Relaxed structures: CsTiO6Cl

Biaxial strain was applied to CsTiO6Cl in the (0001) plane. Positive strain is tensile. Indices refer to the conventional cell of the ordered crystal (P312). The atoms and the rest of the lattice relaxed, so that the only stress is the imposed one.

CsTiO6Cl (P312), relaxed in LDA (VASP):
{"group": "P312", "cell": {"a": 4.867, "c": 6.433}, "sites": [["Cl", "1f", "2/3", "1/3", 0.5], ["Cs", "1a", 0, 0, 0], ["O", "6l", 0.4023, 0.0424, 0.6509], ["Ti", "1d", "1/3", "2/3", 0.5]]}

CsTiO6Cl (P312), relaxed in r2SCAN+D3(BJ)-ATM (our DFT code):
{"group": "P312", "cell": {"a": 4.889, "c": 6.654}, "sites": [["Cl", "1f", "2/3", "1/3", 0.5], ["Cs", "1a", 0, 0, 0], ["O", "6l", 0.4021, 0.0433, 0.6462], ["Ti", "1d", "1/3", "2/3", 0.5]]}

CsTiO6Cl (P312), relaxed in r2SCAN-L (VASP):
{"group": "P312", "cell": {"a": 4.931, "c": 6.652}, "sites": [["Cl", "1f", "2/3", "1/3", 0.5], ["Cs", "1a", 0, 0, 0], ["O", "6l", 0.4012, 0.0395, 0.649], ["Ti", "1d", "1/3", "2/3", 0.5]]}

CsTiO6Cl (P312), -2.4% biaxial strain in the (0001) plane, relaxed in r2SCAN (our DFT code):
{"group": "P312", "cell": {"a": 4.78, "c": 6.767}, "sites": [["Cl", "1f", "2/3", "1/3", 0.5], ["Cs", "1a", 0, 0, 0], ["O", "6l", 0.3961, 0.0428, 0.6443], ["Ti", "1d", "1/3", "2/3", 0.5]]}

CsTiO6Cl (P312), -2.4% biaxial strain in the (0001) plane, relaxed in PBEsol (our DFT code):
{"group": "P312", "cell": {"a": 4.78, "c": 6.678}, "sites": [["Cl", "1f", "2/3", "1/3", 0.5], ["Cs", "1a", 0, 0, 0], ["O", "6l", 0.3962, 0.0419, 0.6466], ["Ti", "1d", "1/3", "2/3", 0.5]]}

CsTiO6Cl (P312), -2.4% biaxial strain in the (0001) plane, relaxed in LDA (VASP):
{"group": "P312", "cell": {"a": 4.75, "c": 6.528}, "sites": [["Cl", "1f", "2/3", "1/3", 0.5], ["Cs", "1a", 0, 0, 0], ["O", "6l", 0.3956, 0.0421, 0.6493], ["Ti", "1d", "1/3", "2/3", 0.5]]}

CsTiO6Cl (P312), -2.4% biaxial strain in the (0001) plane, relaxed in r2SCAN-L (VASP):
{"group": "P312", "cell": {"a": 4.812, "c": 6.741}, "sites": [["Cl", "1f", "2/3", "1/3", 0.5], ["Cs", "1a", 0, 0, 0], ["O", "6l", 0.3949, 0.0394, 0.6475], ["Ti", "1d", "1/3", "2/3", 0.5]]}

CsTiO6Cl (P312), -1.2% biaxial strain in the (0001) plane, relaxed in r2SCAN (our DFT code):
{"group": "P312", "cell": {"a": 4.839, "c": 6.728}, "sites": [["Cl", "1f", "2/3", "1/3", 0.5], ["Cs", "1a", 0, 0, 0], ["O", "6l", 0.3994, 0.043, 0.6448], ["Ti", "1d", "1/3", "2/3", 0.5]]}

CsTiO6Cl (P312), -1.2% biaxial strain in the (0001) plane, relaxed in PBEsol (our DFT code):
{"group": "P312", "cell": {"a": 4.839, "c": 6.637}, "sites": [["Cl", "1f", "2/3", "1/3", 0.5], ["Cs", "1a", 0, 0, 0], ["O", "6l", 0.3996, 0.0422, 0.6472], ["Ti", "1d", "1/3", "2/3", 0.5]]}

CsTiO6Cl (P312), -1.2% biaxial strain in the (0001) plane, relaxed in LDA (VASP):
{"group": "P312", "cell": {"a": 4.808, "c": 6.481}, "sites": [["Cl", "1f", "2/3", "1/3", 0.5], ["Cs", "1a", 0, 0, 0], ["O", "6l", 0.399, 0.0422, 0.65], ["Ti", "1d", "1/3", "2/3", 0.5]]}

CsTiO6Cl (P312), -1.2% biaxial strain in the (0001) plane, relaxed in r2SCAN-L (VASP):
{"group": "P312", "cell": {"a": 4.872, "c": 6.697}, "sites": [["Cl", "1f", "2/3", "1/3", 0.5], ["Cs", "1a", 0, 0, 0], ["O", "6l", 0.3982, 0.0395, 0.6482], ["Ti", "1d", "1/3", "2/3", 0.5]]}

CsTiO6Cl (P312), +1.2% biaxial strain in the (0001) plane, relaxed in r2SCAN (our DFT code):
{"group": "P312", "cell": {"a": 4.957, "c": 6.649}, "sites": [["Cl", "1f", "2/3", "1/3", 0.5], ["Cs", "1a", 0, 0, 0], ["O", "6l", 0.4053, 0.0435, 0.6462], ["Ti", "1d", "1/3", "2/3", 0.5]]}

CsTiO6Cl (P312), +1.2% biaxial strain in the (0001) plane, relaxed in PBEsol (our DFT code):
{"group": "P312", "cell": {"a": 4.957, "c": 6.556}, "sites": [["Cl", "1f", "2/3", "1/3", 0.5], ["Cs", "1a", 0, 0, 0], ["O", "6l", 0.4057, 0.0426, 0.6486], ["Ti", "1d", "1/3", "2/3", 0.5]]}

CsTiO6Cl (P312), +1.2% biaxial strain in the (0001) plane, relaxed in LDA (VASP):
{"group": "P312", "cell": {"a": 4.925, "c": 6.385}, "sites": [["Cl", "1f", "2/3", "1/3", 0.5], ["Cs", "1a", 0, 0, 0], ["O", "6l", 0.4053, 0.0425, 0.6518], ["Ti", "1d", "1/3", "2/3", 0.5]]}

CsTiO6Cl (P312), +1.2% biaxial strain in the (0001) plane, relaxed in r2SCAN-L (VASP):
{"group": "P312", "cell": {"a": 4.99, "c": 6.608}, "sites": [["Cl", "1f", "2/3", "1/3", 0.5], ["Cs", "1a", 0, 0, 0], ["O", "6l", 0.4041, 0.0395, 0.65], ["Ti", "1d", "1/3", "2/3", 0.5]]}

CsTiO6Cl (P312), +2.4% biaxial strain in the (0001) plane, relaxed in r2SCAN (our DFT code):
{"group": "P312", "cell": {"a": 5.015, "c": 6.609}, "sites": [["Cl", "1f", "2/3", "1/3", 0.5], ["Cs", "1a", 0, 0, 0], ["O", "6l", 0.408, 0.0437, 0.647], ["Ti", "1d", "1/3", "2/3", 0.5]]}

CsTiO6Cl (P312), +2.4% biaxial strain in the (0001) plane, relaxed in PBEsol (our DFT code):
{"group": "P312", "cell": {"a": 5.016, "c": 6.515}, "sites": [["Cl", "1f", "2/3", "1/3", 0.5], ["Cs", "1a", 0, 0, 0], ["O", "6l", 0.4084, 0.0429, 0.6494], ["Ti", "1d", "1/3", "2/3", 0.5]]}

CsTiO6Cl (P312), +2.4% biaxial strain in the (0001) plane, relaxed in LDA (VASP):
{"group": "P312", "cell": {"a": 4.984, "c": 6.336}, "sites": [["Cl", "1f", "2/3", "1/3", 0.5], ["Cs", "1a", 0, 0, 0], ["O", "6l", 0.4081, 0.0427, 0.6529], ["Ti", "1d", "1/3", "2/3", 0.5]]}

CsTiO6Cl (P312), +2.4% biaxial strain in the (0001) plane, relaxed in r2SCAN+D3(BJ)-ATM (our DFT code):
{"group": "P312", "cell": {"a": 5.006, "c": 6.571}, "sites": [["Cl", "1f", "2/3", "1/3", 0.5], ["Cs", "1a", 0, 0, 0], ["O", "6l", 0.4078, 0.0437, 0.6478], ["Ti", "1d", "1/3", "2/3", 0.5]]}

CsTiO6Cl (P312), +2.4% biaxial strain in the (0001) plane, relaxed in r2SCAN-L (VASP):
{"group": "P312", "cell": {"a": 5.049, "c": 6.565}, "sites": [["Cl", "1f", "2/3", "1/3", 0.5], ["Cs", "1a", 0, 0, 0], ["O", "6l", 0.4067, 0.0395, 0.6509], ["Ti", "1d", "1/3", "2/3", 0.5]]}

CsTiO6Cl (P312), +2.4% biaxial strain in the (0001) plane, other dimensions held, relaxed in r2SCAN (our DFT code):
{"group": "P312", "cell": {"a": 5.015, "c": 6.689}, "sites": [["Cl", "1f", "2/3", "1/3", 0.5], ["Cs", "1a", 0, 0, 0], ["O", "6l", 0.4078, 0.0436, 0.6454], ["Ti", "1d", "1/3", "2/3", 0.5]]}

CsTiO6Cl (P312), +2.4% biaxial strain in the (0001) plane, other dimensions held, relaxed in PBEsol (our DFT code):
{"group": "P312", "cell": {"a": 5.016, "c": 6.597}, "sites": [["Cl", "1f", "2/3", "1/3", 0.5], ["Cs", "1a", 0, 0, 0], ["O", "6l", 0.4082, 0.0428, 0.6477], ["Ti", "1d", "1/3", "2/3", 0.5]]}

CsTiO6Cl (P312), +2.4% biaxial strain in the (0001) plane, other dimensions held, relaxed in LDA (VASP):
{"group": "P312", "cell": {"a": 4.984, "c": 6.433}, "sites": [["Cl", "1f", "2/3", "1/3", 0.5], ["Cs", "1a", 0, 0, 0], ["O", "6l", 0.4077, 0.0426, 0.6507], ["Ti", "1d", "1/3", "2/3", 0.5]]}

CsTiO6Cl (P312), +2.4% biaxial strain in the (0001) plane, other dimensions held, relaxed in r2SCAN-L (VASP):
{"group": "P312", "cell": {"a": 5.049, "c": 6.652}, "sites": [["Cl", "1f", "2/3", "1/3", 0.5], ["Cs", "1a", 0, 0, 0], ["O", "6l", 0.4064, 0.0394, 0.6491], ["Ti", "1d", "1/3", "2/3", 0.5]]}
